Relaxed structures from a DFT study of an O vacancy near the interface of amorphous SiO2 on amorphous InGaZnO4

They can include metastable forms and reference structures, such as a clean host or a free molecule. Learned potentials proposed many of the starting structures, and made any amorphous part.

A periodic cell (Ga20In20O149Si35Zn20, charge +2), relaxed in r2SCAN:
244
Lattice="11 0 0 0 11 0 0 0 26.3236" pbc="T T T"
O 6.889 4.512 0.011
Si 9.319 10.059 0.126
O 7.623 9.943 0.209
O 4.702 10.245 0.194
O 6.733 1.859 0.422
O 9.78 0.511 0.534
Zn 8.873 2.118 0.519
O 1.537 7.428 0.534
O 4.654 3.703 0.591
Zn 0.444 5.735 0.574
O 2.119 2.482 0.745
Ga 6.276 0.126 0.759
In 5.398 5.766 0.906
O 2.034 10.378 0.859
O 9.537 5.986 0.975
O 6.602 7.464 1.16
O 9.994 8.995 1.186
In 8.6 7.528 1.854
Ga 0.891 8.687 1.889
Zn 3.02 3.828 1.965
O 9.12 3.207 2.114
In 1.869 0.977 2.21
O 1.077 4.695 2.212
O 6.061 10.791 2.546
Zn 4.6 9.362 2.621
O 4.305 5.373 2.675
O 2.704 8.417 2.823
Ga 10.729 3.557 2.875
O 10.947 7.443 3.095
O 6.024 2.789 3.203
O 0.68 10.167 3.238
Zn 7.868 2.402 3.255
O 3.496 10.892 3.347
O 0.481 1.976 3.435
O 3.158 2.476 3.438
Zn 3.692 6.966 3.713
O 8.128 8.484 3.657
Ga 5.554 4.467 3.77
Zn 7.453 10.261 3.835
O 7.005 5.611 3.855
Zn 0.816 5.882 3.861
In 5.02 1.17 4.044
Ga 2.259 9.776 4.138
O 8.553 0.85 4.18
O 5.132 8.244 4.252
O 10.363 4.496 4.506
In 10.6 0.539 4.72
Zn 6.817 7.367 4.797
In 9.922 8.159 4.76
O 2.42 6.138 4.936
Ga 2.473 2.121 5.134
In 8.407 4.871 5.256
O 4.751 4.529 5.418
O 6.302 10.879 5.364
O 1.645 0.478 5.485
O 7.25 3.206 5.671
O 2.709 9.001 5.709
O 4.135 1.685 5.925
O 8.618 6.849 5.879
Zn 5.075 9.343 5.95
O 9.989 9.869 5.879
O 1.772 3.535 6.112
O 0.204 7.042 6.064
Ga 3.105 4.877 6.238
In 7.846 1.231 6.266
Zn 10.848 3.579 6.322
O 10.017 1.856 6.352
Ga 1.965 7.465 6.415
Ga 5.621 3.566 6.786
O 6.22 7.914 6.883
O 9.315 4.644 7.334
In 2.188 10.468 7.304
O 3.16 6.398 7.392
Ga 10.029 6.471 7.407
O 6.134 1.936 7.614
O 4.319 10.138 7.602
Ga 4.575 0.987 7.724
O 3.868 3.882 7.74
O 6.404 5.058 7.717
Zn 10.483 9.409 7.7
Zn 5.108 6.546 7.99
Ga 7.518 8.347 8.039
O 1.49 8.53 8.039
O 8.42 0.712 8.241
Zn 10.325 1.394 8.264
O 9.271 7.997 8.272
O 2.842 1.247 8.441
O 0.468 10.869 8.456
Ga 2.452 3.05 8.575
Ga 7.845 4.401 8.629
O 0.402 5.978 8.634
O 0.566 3.123 8.786
Ga 7.029 1.206 9.402
In 2.194 6.996 9.379
O 4.41 7.609 9.475
O 6.996 9.15 9.566
O 5.21 0.64 9.685
Ga 10.759 4.585 9.668
O 7.078 3.108 9.771
In 4.855 9.569 9.821
O 8.942 5.118 9.919
Zn 0.993 9.782 10.128
O 3.371 3.144 10.311
Zn 5.269 3.816 10.491
O 6.143 5.691 10.672
O 3.207 5.779 10.708
O 2.916 10.121 10.749
O 10.323 10.439 10.799
In 3.146 1.153 10.88
O 7.738 0.652 11.041
O 1.334 8.082 11.062
In 8.439 9.616 11.063
O 9.828 2.631 11.31
O 0.496 5.015 11.305
Ga 7.896 5.845 11.341
Ga 4.7 6.693 11.303
Zn 2.343 4.294 11.535
O 8.839 7.374 11.697
Ga 10.589 0.992 11.785
O 1.301 1.675 11.87
In 7.84 2.601 11.879
O 4.831 8.497 11.996
O 5.704 2.601 12.115
In 0.206 6.939 12.379
Zn 10.565 3.92 12.633
O 7.723 4.587 12.671
In 2.74 8.963 12.747
O 3.609 1.221 12.949
O 7.622 9.495 12.985
O 4.555 5.698 13.086
O 9.94 0.13 13.347
Si 5.127 1.622 13.364
O 2.206 6.92 13.406
O 5.92 0.212 13.496
O 2.387 4.214 13.467
Ga 5.786 9.212 13.53
O 10.436 8.471 13.619
O 10.238 5.587 13.656
Zn 8.548 7.895 13.656
O 1.393 10.251 13.69
Zn 7.893 0.229 13.847
In 1.905 2.056 13.945
Si 3.104 5.639 13.91
O 8.224 2.123 14.029
In 6.032 4.346 13.96
O 10.85 2.708 14.09
Si 10.855 9.969 14.084
O 6.601 7.71 14.403
O 4.106 9.252 14.471
O 5.189 2.609 14.612
Si 9.486 2.589 14.977
Si 9.784 5.51 15.214
O 8.674 6.712 15.431
O 9.114 4.074 15.517
O 3.432 5.665 15.488
O 6.416 5.319 15.649
O 10.374 10.083 15.641
Si 7.011 6.777 15.679
O 2.139 2.049 15.916
O 0.069 5.724 16.14
Si 4.074 9.721 16.056
O 9.753 1.59 16.207
O 5.422 10.603 16.21
O 2.761 10.553 16.449
O 7.913 10.813 16.42
Si 9.525 0.042 16.629
O 4.421 3.75 17.024
Si 3.607 5.127 17.016
Si 2.478 1.034 17.099
O 6.663 7.487 17.075
O 4.222 8.487 17.072
Si 6.519 0.199 17.224
O 6.314 1.797 17.366
O 2.111 4.946 17.63
Si 0.601 5.522 17.649
Si 4.972 2.545 17.928
Si 5.25 7.537 17.886
O 3.793 1.435 17.975
O 4.47 6.132 17.954
O 1.26 0.962 18.156
O 9.938 10.767 18.15
O 0.589 7.002 18.305
O 10.597 4.548 18.471
O 6.45 10.535 18.7
Si 10.934 0.721 19.022
O 10.074 2.071 19.267
O 5.702 8.1 19.341
O 5.362 3.112 19.4
O 2.611 8.112 19.632
Si 10.343 3.581 19.745
Si 1.165 7.386 19.752
Si 5.854 9.629 19.904
O 4.333 9.994 20.348
O 0.31 0.036 20.424
O 3.127 4.011 20.415
O 0.168 8.402 20.519
O 1.351 6.031 20.605
O 0.66 3.512 20.666
Si 4.708 3.865 20.658
O 9.116 4.125 20.683
O 5.256 5.381 20.867
Si 3.333 8.846 20.893
Si 1.782 4.562 21.091
Si 0.608 9.742 21.331
O 6.72 9.779 21.255
O 2.174 9.594 21.738
O 4.058 7.684 21.783
O 4.969 3.028 22.017
Si 5.01 6.413 22.087
Si 8.83 3.961 22.265
O 7.547 3.03 22.531
O 6.48 6.957 22.451
O 1.938 4.655 22.694
O 10.798 9.864 22.704
Si 6.725 10.364 22.787
O 6.053 0.834 22.856
O 8.904 8.039 22.877
Si 6.109 2.43 22.983
O 10.177 3.413 22.975
O 8.551 5.397 23.047
O 8.298 10.598 23.14
Si 7.861 6.874 23.237
O 4.373 5.555 23.345
Si 9.427 9.488 23.42
Si 2.928 5.02 23.898
O 6.033 9.39 23.864
O 5.784 2.865 24.521
Si 10.58 3.399 24.544
O 2.345 6.299 24.732
O 0.739 2.304 24.812
O 2.974 3.662 24.812
O 7.578 6.909 24.852
O 9.711 9.444 25.008
O 2.813 9.05 25.121
O 2.986 0.878 25.196
O 10.906 4.876 25.177
O 9.126 3.123 25.266
Si 2.238 2.337 25.444
In 8.707 5.223 25.596
In 6.171 8.421 25.624
Si 2.734 7.523 25.717
Si 3.116 10.427 25.955
Si 5.955 3.175 26.093
O 4.293 7.239 26.189

A periodic cell (Ga20In20O149Si35Zn20, charge +2), relaxed in r2SCAN:
244
Lattice="11 0 0 0 11 0 0 0 26.3236" pbc="T T T"
O 6.907 4.512 0.026
Si 9.352 10.055 0.132
O 7.657 9.935 0.236
O 4.744 10.25 0.173
O 6.756 1.855 0.44
O 9.821 0.509 0.523
Zn 8.903 2.104 0.48
O 1.56 7.435 0.54
O 4.673 3.701 0.6
Zn 0.456 5.746 0.566
O 2.14 2.48 0.74
Ga 6.306 0.117 0.777
In 5.407 5.764 0.92
O 2.088 10.382 0.866
O 9.549 6.011 0.962
O 6.582 7.482 1.173
O 10.034 8.997 1.191
In 8.592 7.557 1.808
Ga 0.92 8.68 1.895
Zn 3.025 3.831 1.959
O 9.141 3.22 2.058
In 1.908 0.976 2.212
O 1.089 4.691 2.194
O 6.09 10.767 2.567
O 4.301 5.373 2.69
Zn 4.641 9.335 2.659
Ga 10.743 3.539 2.844
O 2.764 8.408 2.833
O 0.006 7.443 3.115
Zn 7.873 2.417 3.175
O 6.02 2.772 3.183
O 0.725 10.162 3.217
O 0.491 1.963 3.412
O 3.158 2.485 3.445
O 3.54 10.886 3.37
O 8.15 8.504 3.607
Ga 5.543 4.442 3.774
O 7 5.572 3.817
Zn 0.83 5.855 3.85
Zn 3.697 6.953 3.762
Zn 7.514 10.28 3.863
O 8.578 0.894 4.143
In 5.074 1.143 4.051
Ga 2.29 9.767 4.144
O 5.155 8.235 4.321
O 10.38 4.46 4.482
In 10.622 0.496 4.675
Zn 6.844 7.35 4.743
In 9.915 8.12 4.752
O 2.413 6.093 4.97
Ga 2.506 2.107 5.141
In 8.415 4.894 5.247
O 1.682 0.462 5.449
O 4.739 4.508 5.433
O 6.402 10.886 5.427
O 7.222 3.217 5.622
O 2.637 8.957 5.716
O 8.539 6.887 5.808
O 4.202 1.743 5.899
O 9.985 9.841 5.863
Zn 5.176 9.306 6.025
O 0.174 7.004 6.093
In 7.918 1.352 6.258
O 10.062 1.757 6.323
O 1.826 3.473 6.258
Zn 10.841 3.54 6.291
Ga 3.133 4.87 6.284
Ga 1.946 7.416 6.443
Ga 5.642 3.52 6.758
O 6.184 7.824 6.997
O 9.392 4.648 7.218
In 2.102 10.416 7.29
O 3.172 6.359 7.432
Ga 10.074 6.394 7.468
O 6.119 1.815 7.616
O 4.294 10.114 7.58
Ga 4.502 0.953 7.675
O 6.48 4.914 7.739
Zn 10.489 9.291 7.667
O 3.945 3.831 7.863
O 1.445 8.498 8.047
Zn 5.186 6.503 8.136
Ga 7.498 8.2 8.142
O 2.744 1.202 8.247
Zn 10.341 1.503 8.349
O 9.266 7.895 8.3
O 8.448 2.111 8.412
O 0.324 10.843 8.434
Ga 2.345 2.966 8.467
Ga 7.93 4.016 8.588
O 0.46 5.93 8.68
O 0.505 3.105 8.777
In 2.233 6.959 9.411
O 7.023 9.367 9.439
Ga 6.784 1.499 9.459
O 4.288 7.698 9.485
O 5.032 0.716 9.717
Ga 10.776 4.547 9.717
Zn 4.834 4.095 9.814
In 4.818 9.629 9.81
O 6.633 3.329 9.927
O 8.951 4.943 9.856
O 3.124 3.053 10.232
Zn 0.952 9.801 10.15
O 6.367 6.318 10.403
O 3.548 5.571 10.528
O 2.847 10.165 10.771
O 7.665 0.769 10.893
O 10.319 10.526 10.857
In 3.166 1.171 11.036
O 1.351 8.05 11.028
In 8.404 9.762 11.007
Ga 7.958 5.898 11.201
O 0.565 5.024 11.317
Ga 4.825 6.771 11.304
O 9.785 2.648 11.412
Zn 2.4 4.312 11.524
O 8.998 7.365 11.638
Ga 10.592 1.044 11.909
In 7.751 2.694 11.877
O 1.303 1.708 11.997
O 4.815 8.587 11.992
O 5.698 2.55 12.334
In 0.148 6.974 12.351
O 7.613 4.701 12.561
Zn 10.596 3.935 12.66
In 2.737 8.991 12.764
O 7.613 9.538 12.891
O 4.586 5.791 13.048
O 3.615 1.141 13.097
O 9.916 0.126 13.424
O 2.473 4.241 13.448
O 2.214 6.934 13.351
Si 5.125 1.588 13.547
Ga 5.782 9.249 13.539
Zn 8.525 7.914 13.559
O 5.952 0.189 13.669
O 10.243 5.586 13.654
O 10.413 8.464 13.672
O 1.369 10.227 13.711
Zn 7.913 0.243 13.924
In 5.968 4.29 13.902
Si 3.141 5.693 13.887
In 1.935 2.123 14.033
O 8.226 2.169 14.03
O 10.863 2.733 14.137
Si 10.843 9.954 14.138
O 6.631 7.764 14.358
O 4.098 9.249 14.5
O 5.113 2.602 14.777
Si 9.479 2.619 14.997
Si 9.773 5.537 15.21
O 8.657 6.727 15.405
O 9.113 4.103 15.54
O 6.385 5.34 15.548
O 3.454 5.694 15.469
Si 6.998 6.787 15.62
O 10.393 10.089 15.702
O 2.095 2.104 16.006
O 0.054 5.776 16.139
Si 4.058 9.737 16.078
O 9.738 1.609 16.223
O 5.406 10.608 16.265
O 2.755 10.597 16.449
O 7.91 10.83 16.409
Si 9.521 0.063 16.655
Si 3.609 5.154 17.007
O 6.63 7.494 17.016
Si 2.472 1.056 17.148
O 4.415 3.777 17.061
O 4.187 8.508 17.101
Si 6.525 0.216 17.241
O 6.319 1.812 17.386
O 2.106 4.984 17.604
Si 0.597 5.559 17.64
Si 4.976 2.564 17.943
Si 5.247 7.555 17.872
O 3.797 1.454 18.009
O 4.466 6.154 17.954
O 1.267 0.939 18.216
O 9.909 10.799 18.184
O 0.597 7.031 18.314
O 10.6 4.582 18.467
O 6.499 10.553 18.718
Si 10.918 0.739 19.057
O 10.076 2.104 19.276
O 5.736 8.113 19.319
O 5.382 3.123 19.417
O 2.63 8.138 19.633
Si 10.349 3.616 19.742
Si 1.187 7.408 19.756
Si 5.888 9.633 19.903
O 4.368 10.005 20.345
O 3.141 4.014 20.426
O 0.267 0.06 20.47
O 0.191 8.42 20.529
O 1.384 6.054 20.608
O 0.669 3.543 20.658
Si 4.723 3.877 20.669
O 9.126 4.163 20.686
O 5.261 5.398 20.873
Si 3.354 8.872 20.89
Si 1.798 4.58 21.092
Si 0.623 9.759 21.346
O 6.748 9.77 21.261
O 2.197 9.636 21.726
O 4.073 7.707 21.785
O 4.988 3.046 22.034
Si 5.017 6.43 22.091
Si 8.846 3.977 22.266
O 7.569 3.037 22.532
O 6.489 6.964 22.464
O 1.943 4.664 22.698
O 10.834 9.844 22.736
O 6.083 0.84 22.847
Si 6.755 10.37 22.785
O 8.916 8.037 22.883
Si 6.133 2.436 22.987
O 10.2 3.43 22.963
O 8.557 5.401 23.07
O 8.329 10.601 23.141
O 4.377 5.574 23.348
Si 7.867 6.881 23.251
Si 9.448 9.482 23.428
Si 2.936 5.03 23.899
O 6.062 9.403 23.867
O 5.815 2.857 24.533
Si 10.601 3.405 24.532
O 2.346 6.305 24.736
O 0.759 2.311 24.805
O 2.991 3.67 24.813
O 7.585 6.918 24.867
O 9.723 9.427 25.017
O 2.84 9.054 25.121
O 3.009 0.882 25.19
O 9.14 3.124 25.241
O 10.919 4.877 25.179
Si 2.259 2.34 25.439
In 8.72 5.219 25.593
In 6.167 8.428 25.623
Si 2.751 7.527 25.716
Si 3.152 10.433 25.95
Si 5.977 3.173 26.104
O 4.307 7.229 26.182

A periodic cell (Ga20In20O149Si35Zn20, charge +1, net moment 1 μB), relaxed in r2SCAN:
244
Lattice="11 0 0 0 11 0 0 0 26.3236" pbc="T T T"
O 6.876 4.503 0.004
Si 9.313 10.046 0.133
O 7.617 9.929 0.2
O 4.706 10.238 0.18
O 6.726 1.847 0.408
O 9.762 0.505 0.529
O 1.527 7.414 0.533
Zn 8.858 2.118 0.576
O 4.644 3.689 0.59
Zn 0.438 5.715 0.594
Ga 6.277 0.117 0.759
O 2.123 2.464 0.754
In 5.388 5.753 0.917
O 2.04 10.371 0.859
O 9.533 5.972 0.981
O 6.594 7.451 1.165
O 9.988 8.982 1.191
In 8.595 7.511 1.866
Ga 0.89 8.66 1.908
Zn 3.009 3.817 1.983
In 1.882 0.957 2.225
O 9.11 3.206 2.164
O 1.076 4.676 2.22
O 6.075 10.767 2.541
Zn 4.622 9.33 2.63
O 4.299 5.352 2.684
O 2.706 8.392 2.824
Ga 10.74 3.53 2.901
O 10.951 7.411 3.101
O 6.024 2.774 3.184
O 0.693 10.14 3.243
Zn 7.877 2.405 3.35
O 3.515 10.874 3.339
O 0.482 1.942 3.433
O 3.147 2.473 3.464
Zn 3.689 6.946 3.727
O 8.132 8.462 3.664
Ga 5.561 4.448 3.765
Zn 7.472 10.244 3.835
O 7.015 5.584 3.86
Zn 0.818 5.857 3.892
In 5.045 1.148 4.039
Ga 2.277 9.757 4.141
O 8.575 0.818 4.196
O 5.138 8.213 4.24
O 10.427 4.443 4.558
In 10.621 0.509 4.737
Zn 6.825 7.341 4.803
In 9.927 8.133 4.772
O 2.441 6.072 4.956
Ga 2.511 2.095 5.17
In 8.451 4.857 5.246
O 4.766 4.479 5.427
O 6.315 10.858 5.359
O 1.686 0.447 5.475
O 7.298 3.166 5.637
O 2.732 8.955 5.7
O 4.189 1.701 5.923
O 8.626 6.834 5.888
Zn 5.097 9.33 5.938
O 10.008 9.838 5.896
O 0.218 6.989 6.06
In 7.882 1.179 6.299
O 1.857 3.463 6.302
Ga 3.166 4.858 6.284
O 10.043 1.804 6.372
Zn 10.869 3.534 6.417
Ga 1.98 7.422 6.415
Ga 5.688 3.523 6.751
O 6.238 7.901 6.855
O 9.309 4.626 7.329
In 2.215 10.416 7.3
O 3.199 6.369 7.401
Ga 10.059 6.432 7.431
O 6.171 1.901 7.601
O 4.353 10.122 7.597
Ga 4.597 0.971 7.718
O 6.384 5.046 7.726
Zn 10.54 9.336 7.699
O 3.98 3.855 7.871
Zn 5.141 6.638 7.992
Ga 7.559 8.361 7.991
O 1.503 8.471 8.018
O 8.421 0.732 8.314
Zn 10.322 1.337 8.31
O 9.299 7.956 8.302
O 2.847 1.208 8.361
O 0.496 10.821 8.444
Ga 2.38 2.98 8.469
Ga 7.853 4.413 8.626
O 0.439 5.895 8.638
O 0.49 3.061 8.75
Ga 7.008 1.259 9.443
In 2.212 6.945 9.388
O 4.343 7.662 9.471
O 6.997 9.186 9.504
O 5.202 0.664 9.705
O 6.958 3.179 9.745
Ga 10.757 4.517 9.707
Zn 4.949 4.182 9.799
In 4.856 9.593 9.832
O 8.957 5.107 9.922
Zn 1.022 9.802 10.139
O 3.23 3.104 10.23
O 6.208 5.9 10.53
O 3.414 5.63 10.563
O 2.913 10.158 10.78
O 10.344 10.502 10.765
In 3.189 1.183 10.928
In 8.479 9.629 10.938
O 1.363 8.065 11.03
O 7.769 0.732 11.1
O 9.824 2.721 11.285
O 0.555 5.036 11.296
Ga 7.907 5.937 11.286
Ga 4.745 6.729 11.318
Zn 2.389 4.286 11.523
O 8.944 7.407 11.649
Ga 10.576 1.064 11.752
In 7.783 2.794 11.789
O 1.299 1.705 11.892
O 4.81 8.526 12.003
O 5.72 2.616 12.247
In 0.16 6.971 12.336
Zn 10.63 3.941 12.647
O 7.674 4.728 12.646
In 2.732 8.994 12.76
O 7.582 9.487 12.812
O 3.616 1.209 12.998
O 4.541 5.76 13.075
O 9.94 0.167 13.299
Zn 7.893 0.331 13.412
Si 5.132 1.625 13.445
O 2.187 6.939 13.371
O 5.919 0.201 13.549
O 2.402 4.234 13.452
Ga 5.782 9.258 13.523
O 10.254 5.601 13.649
Zn 8.536 7.967 13.614
O 10.425 8.507 13.604
O 1.379 10.282 13.703
O 8.215 2.182 13.93
In 5.973 4.305 13.897
Si 3.09 5.672 13.896
In 1.898 2.05 13.956
O 10.844 2.717 14.103
Si 10.831 10.008 14.066
O 6.636 7.815 14.415
O 4.091 9.272 14.484
O 5.141 2.597 14.71
Si 9.441 2.597 14.934
Si 9.757 5.516 15.192
O 8.655 6.719 15.406
O 9.078 4.084 15.485
O 6.358 5.363 15.549
O 3.395 5.693 15.481
Si 6.994 6.797 15.642
O 10.33 10.115 15.613
O 2.119 2.073 15.929
O 0.028 5.719 16.147
Si 4.058 9.745 16.065
O 9.661 1.599 16.177
O 5.389 10.636 16.247
O 2.74 10.573 16.466
O 7.887 10.764 16.544
Si 9.481 0.052 16.623
O 4.412 3.783 17.033
Si 3.582 5.147 17.006
Si 2.475 1.062 17.107
O 6.641 7.461 17.066
O 4.205 8.503 17.074
Si 6.496 0.215 17.261
O 6.32 1.821 17.381
O 2.087 4.95 17.623
Si 0.572 5.513 17.646
Si 4.973 2.571 17.919
Si 5.233 7.545 17.876
O 3.797 1.461 17.973
O 4.431 6.153 17.956
O 9.986 10.774 18.122
O 1.279 1.019 18.189
O 0.557 6.99 18.314
O 10.583 4.534 18.482
O 6.373 10.584 18.752
Si 10.944 0.726 19.019
O 10.058 2.057 19.287
O 5.683 8.112 19.332
O 5.355 3.13 19.399
O 2.579 8.095 19.652
Si 10.333 3.567 19.756
Si 1.129 7.373 19.761
Si 5.811 9.631 19.924
O 0.321 0.024 20.415
O 3.116 4.027 20.417
O 4.292 9.974 20.39
O 0.13 8.392 20.523
O 1.308 6.021 20.621
O 0.652 3.497 20.676
Si 4.697 3.867 20.658
O 9.11 4.114 20.698
O 5.256 5.376 20.881
Si 3.298 8.818 20.92
Si 1.766 4.557 21.098
Si 0.58 9.731 21.332
O 6.688 9.762 21.273
O 4.032 7.656 21.8
O 2.135 9.555 21.768
O 4.952 3.016 22.012
Si 5 6.398 22.106
Si 8.817 3.945 22.279
O 7.529 3.015 22.536
O 6.465 6.951 22.471
O 1.928 4.645 22.7
O 10.756 9.878 22.694
Si 6.691 10.35 22.802
O 6.026 0.823 22.862
O 8.891 8.028 22.882
Si 6.088 2.42 22.985
O 10.155 3.391 22.997
O 8.536 5.384 23.052
Si 7.85 6.863 23.25
O 8.262 10.581 23.164
O 4.367 5.532 23.357
Si 9.403 9.48 23.43
Si 2.916 5.008 23.907
O 5.996 9.376 23.874
O 5.762 2.86 24.519
Si 10.568 3.38 24.567
O 2.335 6.295 24.727
O 0.732 2.288 24.824
O 2.958 3.651 24.819
O 7.576 6.901 24.863
O 9.711 9.433 25.012
O 2.807 9.039 25.122
O 2.982 0.867 25.19
O 10.902 4.861 25.184
O 9.123 3.106 25.302
Si 2.233 2.321 25.454
In 8.7 5.209 25.611
In 6.157 8.412 25.638
Si 2.725 7.513 25.72
Si 3.116 10.417 25.956
Si 5.944 3.165 26.093
O 4.282 7.223 26.19

A periodic cell (Ga20In20O149Si35Zn20, charge +2), relaxed in HSE06:
244
Lattice="11 0 0 0 11 0 0 0 26.3236" pbc="T T T"
O 6.896 4.503 0.019
O 4.782 10.262 0.043
Si 9.362 10.041 0.088
O 7.673 9.923 0.246
O 9.852 0.492 0.432
Zn 8.907 2.069 0.396
O 6.748 1.838 0.46
Zn 0.439 5.744 0.52
O 4.679 3.692 0.602
O 1.558 7.434 0.558
O 2.117 2.458 0.706
Ga 6.29 0.087 0.762
In 5.393 5.746 0.938
O 9.537 6.015 0.926
O 2.177 10.399 0.865
O 6.596 7.44 1.111
O 10.058 8.992 1.145
In 8.599 7.586 1.716
Zn 2.965 3.808 1.932
Ga 0.889 8.647 1.927
O 9.11 3.167 1.99
In 1.873 0.957 2.189
O 1.017 4.658 2.166
O 6.006 10.717 2.545
O 4.212 5.361 2.674
Ga 10.683 3.494 2.811
Zn 4.561 9.312 2.765
O 2.704 8.39 2.883
Zn 7.792 2.407 3.065
O 5.94 2.704 3.218
O 10.947 7.45 3.153
O 0.693 10.177 3.158
O 0.441 1.931 3.396
O 3.085 2.449 3.413
O 3.478 10.856 3.441
O 8.117 8.534 3.482
Ga 5.423 4.378 3.748
O 6.906 5.45 3.664
Zn 0.735 5.815 3.794
Zn 3.59 6.916 3.818
Zn 7.483 10.292 3.819
O 8.513 0.917 4.097
In 5.017 1.085 4.069
Ga 2.191 9.765 4.181
O 10.271 4.432 4.433
Zn 6.775 7.294 4.434
O 5.083 8.188 4.402
In 10.543 0.461 4.64
In 9.78 8.045 4.771
O 2.256 6.066 4.997
Ga 2.409 2.057 5.096
In 8.316 4.896 5.186
O 1.589 0.422 5.441
O 4.633 4.509 5.416
O 6.388 10.878 5.426
O 7.138 3.242 5.649
O 8.296 6.872 5.603
O 2.386 8.901 5.738
O 9.907 9.798 5.801
O 4.113 1.725 5.867
In 7.841 1.367 6.218
O 1.701 3.423 6.184
Zn 10.722 3.521 6.221
O 10.975 6.987 6.236
Zn 5.394 9.244 6.176
O 9.973 1.728 6.281
Ga 2.995 4.805 6.256
Ga 1.769 7.363 6.489
Ga 5.537 3.498 6.729
O 9.272 4.653 7.189
O 6.184 7.845 7.316
In 1.981 10.337 7.289
O 3.049 6.301 7.423
Ga 4.403 0.92 7.618
O 6.003 1.813 7.605
Zn 10.236 9.199 7.638
O 4.227 10.085 7.558
Ga 10.038 6.299 7.691
O 3.789 3.764 7.799
O 6.297 4.854 7.81
Zn 4.973 6.513 7.928
O 1.387 8.427 8.136
O 2.65 1.122 8.217
Zn 10.259 1.43 8.288
O 8.354 2.085 8.353
O 9.107 7.759 8.389
O 0.169 10.721 8.368
Ga 2.253 2.877 8.474
Ga 7.869 4.001 8.535
O 0.432 2.992 8.799
O 0.468 5.78 8.771
Ga 7.287 7.874 8.767
Ga 6.708 1.531 9.442
In 2.202 6.912 9.447
O 4.241 7.709 9.511
O 6.981 9.473 9.601
O 4.978 0.735 9.725
Zn 4.799 4.033 9.654
Ga 10.768 4.384 9.842
O 8.954 4.899 9.816
In 4.766 9.659 9.772
O 6.612 3.353 9.92
Zn 0.906 9.74 10.124
O 3.087 3.013 10.197
O 6.633 6.682 10.256
O 3.708 5.529 10.476
O 2.82 10.171 10.784
O 7.675 0.919 10.877
O 10.346 10.619 10.867
In 8.395 9.985 11.038
In 3.167 1.163 11.068
O 1.374 8.023 11.054
Ga 8.082 5.928 11.17
Ga 4.909 6.841 11.182
O 0.652 5.002 11.347
O 9.865 2.73 11.432
Zn 2.513 4.326 11.51
O 9.134 7.315 11.686
In 7.803 2.776 11.86
Ga 10.655 1.1 11.955
O 4.85 8.6 11.985
O 1.356 1.755 12.068
O 5.769 2.587 12.365
In 0.195 6.971 12.398
O 7.546 4.771 12.467
Zn 10.756 3.939 12.739
In 2.775 8.991 12.76
O 7.668 9.583 12.898
O 4.64 5.837 12.997
O 3.677 1.176 13.097
O 9.968 0.147 13.44
O 2.563 4.263 13.437
O 2.267 6.951 13.365
Zn 8.582 7.95 13.536
Ga 5.832 9.268 13.521
Si 5.186 1.615 13.553
O 6.005 0.216 13.68
O 10.293 5.579 13.684
O 10.467 8.483 13.698
O 1.419 10.225 13.712
In 5.964 4.321 13.873
Si 3.217 5.723 13.868
Zn 7.955 0.281 13.997
O 8.311 2.21 14.008
In 2.034 2.16 14.077
Si 10.896 9.972 14.149
O 10.942 2.731 14.198
O 6.701 7.801 14.353
O 4.153 9.275 14.486
O 5.144 2.631 14.776
Si 9.536 2.639 15.016
Si 9.816 5.551 15.233
O 3.537 5.691 15.448
O 8.709 6.741 15.41
O 6.449 5.359 15.493
O 9.167 4.115 15.567
Si 7.055 6.803 15.599
O 10.442 10.117 15.711
O 2.137 2.091 16.04
Si 4.113 9.744 16.067
O 9.758 1.622 16.24
O 0.097 5.799 16.151
O 5.453 10.618 16.27
O 7.949 10.851 16.403
O 2.811 10.594 16.454
Si 9.562 0.076 16.664
Si 3.661 5.162 16.994
O 6.68 7.486 17.003
O 4.451 3.779 17.076
O 4.245 8.503 17.07
Si 6.564 0.227 17.247
Si 2.518 1.038 17.17
O 6.351 1.819 17.402
O 2.155 5.009 17.577
Si 0.644 5.571 17.643
O 4.516 6.161 17.936
Si 5.299 7.557 17.851
O 3.838 1.45 18.026
Si 5.008 2.566 17.96
O 1.316 0.895 18.236
O 9.941 10.801 18.19
O 0.634 7.037 18.322
O 10.652 4.584 18.461
O 6.547 10.556 18.715
Si 10.958 0.727 19.065
O 10.136 2.103 19.257
O 5.779 8.12 19.295
O 5.399 3.119 19.435
O 2.661 8.161 19.623
Si 10.373 3.617 19.727
Si 1.232 7.412 19.758
Si 5.928 9.633 19.89
O 4.41 10.005 20.333
O 0.278 0.05 20.483
O 3.143 3.959 20.457
O 0.235 8.411 20.54
O 9.121 4.137 20.642
O 1.458 6.056 20.592
O 0.669 3.567 20.67
Si 4.726 3.853 20.688
O 5.234 5.383 20.879
Si 3.387 8.886 20.88
Si 1.815 4.579 21.101
O 6.786 9.771 21.242
Si 0.657 9.753 21.352
O 2.235 9.656 21.713
O 4.09 7.715 21.773
O 5.005 3.027 22.049
Si 5.012 6.427 22.087
Si 8.844 3.969 22.225
O 6.488 6.946 22.442
O 7.576 3.027 22.514
O 1.939 4.686 22.704
O 10.873 9.811 22.744
O 6.117 0.822 22.849
O 8.92 8.026 22.833
Si 6.8 10.36 22.766
O 10.198 3.428 22.921
Si 6.155 2.416 22.99
O 8.56 5.397 23.005
O 8.376 10.598 23.096
Si 7.876 6.869 23.21
O 4.363 5.592 23.35
Si 9.465 9.456 23.395
O 6.137 9.374 23.842
Si 2.931 5.038 23.907
O 5.841 2.827 24.539
Si 10.591 3.42 24.487
O 0.749 2.33 24.768
O 2.988 3.669 24.805
O 2.344 6.297 24.765
O 7.601 6.896 24.824
O 9.695 9.376 24.986
O 2.988 0.881 25.139
O 10.893 4.889 25.135
O 2.831 9.046 25.116
O 9.132 3.138 25.193
Si 2.244 2.334 25.407
In 8.699 5.209 25.577
In 6.161 8.403 25.592
Si 2.748 7.531 25.733
Si 3.175 10.442 25.909
Si 5.979 3.159 26.108
O 4.301 7.226 26.196
